Relaxed point defects in Lu3SiC (Cmcm)

Each is one defect in a periodic cell, named by the atoms that it adds and removes. Nearby atoms may have rearranged, and its site needn't be the most stable one. Unless it was free, the lattice is the bulk crystal's, which may come from another functional.

One interstitial He atom (C4HeLu12Si4, net moment 4.1 μB), relaxed in r2SCAN with the lattice free:
21
Lattice="-1.7967 -6.0388 -0.0001 0.0113 -12.0808 9.1905 -9.0287 18.1295 -18.3811" pbc="T T T"
Si -8.941 15.006 -16.105
Lu -8.971 10.451 -14.177
Lu -8.958 5.314 -11.51
Si -8.961 9.072 -11.501
Lu -7.155 7.564 -9.698
C -8.936 6.017 -9.176
Lu -7.162 4.409 -8.843
He -8.969 -0.536 -6.914
Lu -7.07 0.752 -6.915
Si -5.371 3.003 -6.915
Lu -5.341 -1.579 -5.104
C -7.172 -0.035 -4.644
Lu -5.345 1.518 -4.129
Si -5.345 -3.013 -2.329
Lu -3.545 -0.731 -2.32
Lu -3.537 -4.524 -0.509
C -5.364 -6.077 0.005
Lu -3.533 -7.621 0.465
Lu -1.817 -5.25 2.276
C -3.512 -12.109 4.537
Lu -1.731 -10.562 5.058
